Relaxed structures: Fm-3m BaS(100) on Fm-3m SrO(100)

5 cells of BaS(100) on 8 of SrO(100), with [031] along [001]; the film is strained by +1.9% and +1.9% in the plane and −0.5% along its normal. The learned potential PET-MAD placed the film on the substrate, for up to three pairs of terminations. DFT then relaxed up to 6 Å on each side of the interface, with the rest of the substrate held and the rest of the film rigid, and the same atoms of each slab alone.

The interface (30 Ba, 56 O, 30 S and 56 Sr atoms), relaxed in r2SCAN+rVV10:
172
Lattice="7.2816 7.2816 0 -7.2816 7.2816 0 0 0 48" pbc="T T F"
Sr 0 0 6.83
Sr -3.641 3.641 6.83
Sr 0 3.641 6.83
Sr 3.64 3.641 6.83
Sr -3.641 7.282 6.83
Sr 0 7.282 6.83
Sr 3.64 7.282 6.83
Sr 0 10.922 6.83
O -1.822 5.457 6.901
O 1.819 5.457 6.901
O -5.462 9.098 6.901
O -1.821 9.098 6.901
O 1.819 9.098 6.901
O 5.46 9.098 6.901
O -1.821 12.738 6.901
O 1.819 12.738 6.901
O -0.001 0.001 9.382
Sr -1.82 1.822 9.38
Sr 1.821 1.822 9.38
O -3.642 3.642 9.382
O -0.001 3.642 9.382
O 3.639 3.642 9.382
Sr -5.461 5.463 9.38
Sr -1.82 5.463 9.38
Sr 1.821 5.463 9.38
Sr 5.462 5.463 9.38
O -3.642 7.283 9.382
O -0.001 7.283 9.382
O 3.639 7.283 9.382
Sr -1.82 9.104 9.38
Sr 1.821 9.104 9.38
O -0.001 10.924 9.382
Sr 0 0 11.962
O -1.82 1.82 11.962
O 1.82 1.82 11.962
Sr -3.641 3.641 11.962
Sr 0 3.641 11.962
Sr 3.641 3.641 11.962
O -5.461 5.461 11.962
O -1.82 5.461 11.962
O 1.82 5.461 11.962
O 5.461 5.461 11.962
Sr -3.641 7.282 11.962
Sr 0 7.282 11.962
Sr 3.641 7.282 11.962
O -1.82 9.102 11.962
O 1.82 9.102 11.962
Sr 0 10.922 11.962
O 0 0 14.536
Sr -1.82 1.82 14.536
Sr 1.82 1.82 14.536
O -3.641 3.641 14.536
O 0 3.641 14.536
O 3.641 3.641 14.536
Sr -5.461 5.461 14.536
Sr -1.82 5.461 14.536
Sr 1.82 5.461 14.536
Sr 5.461 5.461 14.536
O -3.641 7.282 14.536
O 0 7.282 14.536
O 3.641 7.282 14.536
Sr -1.82 9.102 14.536
Sr 1.82 9.102 14.536
O 0 10.922 14.536
Sr 0 0 17.111
O -1.82 1.82 17.111
O 1.82 1.82 17.111
Sr -3.641 3.641 17.111
Sr 0 3.641 17.111
Sr 3.641 3.641 17.111
O -5.461 5.461 17.111
O -1.82 5.461 17.111
O 1.82 5.461 17.111
O 5.461 5.461 17.111
Sr -3.641 7.282 17.111
Sr 0 7.282 17.111
Sr 3.641 7.282 17.111
O -1.82 9.102 17.111
O 1.82 9.102 17.111
Sr 0 10.922 17.111
Sr -5.46 5.5 19.623
Sr 5.425 5.452 19.625
Sr -1.813 9.066 19.638
Sr 1.859 9.099 19.636
O 0.008 10.919 19.604
Sr 1.777 1.811 19.75
Sr -1.838 1.861 19.748
O -3.608 3.702 19.701
O 0.058 7.245 19.71
O -3.637 7.288 19.72
O 3.638 7.272 19.72
O 7.221 7.313 19.694
O -3.677 10.865 19.705
O -0.004 3.648 19.773
Sr 1.831 5.42 19.758
Sr -1.782 5.479 19.757
O -1.702 9.068 22.048
O 1.884 9.197 22.047
Sr 0.019 10.93 22
O -1.857 12.623 22.023
O 1.724 12.808 22.022
Sr 7.146 7.17 22.246
Sr -3.661 7.296 22.239
Sr 3.658 7.27 22.24
Sr -3.752 3.774 22.27
Sr 0.132 7.401 22.299
Sr -3.522 10.788 22.277
Sr -0.018 3.623 22.442
O 1.956 5.379 22.443
O -1.768 5.603 22.43
O -5.559 8.969 22.369
O 5.323 9.169 22.355
S -4.438 4.961 25.322
Ba 2.658 5.15 25.274
Ba -1.636 6.367 25.279
S 5.788 6.57 25.307
S 1.245 7.94 25.333
Ba -5.847 8.097 25.314
Ba 4.38 9.358 25.322
S -3.067 9.506 25.315
S -0.105 3.591 25.456
Ba -0.138 10.876 25.506
Ba -0.11 3.606 28.543
Ba -4.459 5.054 28.484
S 2.795 5.074 28.475
S -1.588 6.507 28.475
Ba 5.708 6.535 28.481
Ba 1.333 7.942 28.488
S -5.924 7.971 28.472
Ba -3.052 9.429 28.483
S 4.258 9.41 28.474
S -0.119 10.884 28.503
S -0.116 3.6 31.671
S -4.485 5.057 31.671
Ba 2.797 5.057 31.671
Ba -1.572 6.513 31.671
S 5.71 6.513 31.671
Ba -5.941 7.969 31.671
S 1.341 7.969 31.671
S -3.028 9.425 31.671
Ba 4.253 9.425 31.671
Ba -0.116 10.882 31.671
Ba -0.116 3.6 34.849
Ba -4.485 5.057 34.849
S 2.797 5.057 34.849
S -1.572 6.513 34.849
Ba 5.71 6.513 34.849
S -5.941 7.969 34.849
Ba 1.341 7.969 34.849
Ba -3.028 9.425 34.849
S 4.253 9.425 34.849
S -0.116 10.882 34.849
S -0.115 3.604 38.044
S -4.484 5.06 38.044
Ba 2.802 5.06 38.039
Ba -1.567 6.516 38.039
S 5.71 6.517 38.044
Ba -5.936 7.972 38.039
S 1.341 7.973 38.044
S -3.028 9.429 38.044
Ba 4.258 9.428 38.039
Ba -0.111 10.885 38.039
Ba -0.112 3.598 41.145
Ba -4.481 5.054 41.145
Ba 5.714 6.51 41.145
Ba 1.345 7.967 41.145
Ba -3.024 9.423 41.145
S 2.801 5.055 41.151
S -1.568 6.512 41.151
S -5.937 7.968 41.151
S 4.257 9.424 41.151
S -0.112 10.881 41.151

The strained slab of Fm-3m BaS(100) alone (30 Ba and 30 S atoms), relaxed in r2SCAN+rVV10:
60
Lattice="7.2816 7.2816 0 -7.2816 7.2816 0 0 0 28.8" pbc="T T F"
S -0.116 3.598 6.509
S -4.485 5.054 6.509
Ba 2.796 5.051 6.509
Ba -1.573 6.508 6.509
S 5.709 6.51 6.509
Ba -5.942 7.964 6.509
S 1.34 7.967 6.509
S -3.029 9.423 6.509
Ba 4.252 9.42 6.509
Ba -0.116 10.877 6.509
Ba -0.12 3.599 9.62
Ba -4.489 5.055 9.62
S 2.792 5.058 9.615
S -1.577 6.514 9.615
Ba 5.706 6.511 9.62
S -5.946 7.971 9.615
Ba 1.337 7.968 9.62
Ba -3.032 9.424 9.62
S 4.248 9.427 9.615
S -0.12 10.883 9.615
S -0.121 3.598 12.811
S -4.49 5.055 12.811
Ba 2.792 5.055 12.811
Ba -1.577 6.511 12.811
S 5.705 6.511 12.811
Ba -5.946 7.967 12.811
S 1.335 7.967 12.811
S -3.033 9.424 12.811
Ba 4.248 9.424 12.811
Ba -0.121 10.88 12.811
Ba -0.121 3.598 15.99
Ba -4.49 5.055 15.99
S 2.792 5.055 15.99
S -1.577 6.511 15.99
Ba 5.705 6.511 15.99
S -5.946 7.967 15.99
Ba 1.335 7.967 15.99
Ba -3.033 9.424 15.99
S 4.248 9.424 15.99
S -0.121 10.88 15.99
S -0.12 3.602 19.185
S -4.489 5.058 19.185
Ba 2.797 5.058 19.179
Ba -1.572 6.514 19.179
S 5.705 6.515 19.185
Ba -5.941 7.97 19.179
S 1.336 7.971 19.185
S -3.033 9.427 19.185
Ba 4.253 9.427 19.179
Ba -0.116 10.883 19.179
Ba -0.117 3.596 22.285
Ba -4.486 5.052 22.285
S 2.796 5.053 22.291
S -1.573 6.51 22.291
Ba 5.708 6.508 22.285
S -5.942 7.966 22.291
Ba 1.34 7.965 22.285
Ba -3.029 9.421 22.285
S 4.252 9.422 22.291
S -0.117 10.879 22.291
